Relaxed point defects in MgPd5 (P4/mmm)

Each is one defect in a periodic cell, named by the atoms that it adds and removes. Nearby atoms may have rearranged, and its site needn't be the most stable one. Unless it was free, the lattice is the bulk crystal's, which may come from another functional.

One interstitial H atom (HMg4Pd20), relaxed in r2SCAN with the lattice free:
25
Lattice="-3.9086 -3.9086 0 -7.8172 0 0 19.5429 0 -11.9097" pbc="T T T"
Pd 9.784 -1.966 -9.925
Pd 13.693 -1.966 -9.91
Mg 11.738 -0.012 -9.92
Mg 15.647 -0.012 -9.92
Pd 3.919 -1.966 -7.946
Pd 7.832 -1.966 -7.946
Pd 5.875 -0.01 -7.946
Pd 9.784 -0.014 -7.946
Pd 1.967 -1.966 -5.962
Pd 5.875 -1.966 -5.969
Pd 3.921 -0.012 -5.966
Pd 7.83 -0.012 -5.966
Pd 0.011 -1.966 -3.985
Pd 3.923 -1.966 -3.985
Pd 1.967 -0.01 -3.985
Pd 5.875 -0.014 -3.985
Pd -5.85 -1.966 -2.021
Pd -1.942 -1.966 -2.006
Mg -3.896 -0.012 -2.012
Mg 0.013 -0.012 -2.012
Pd -9.759 -3.902 -0.011
Pd -7.823 -1.966 -0.011
H -5.85 -1.966 -0.011
Pd -3.878 -1.966 -0.011
Pd -1.942 -0.03 -0.011
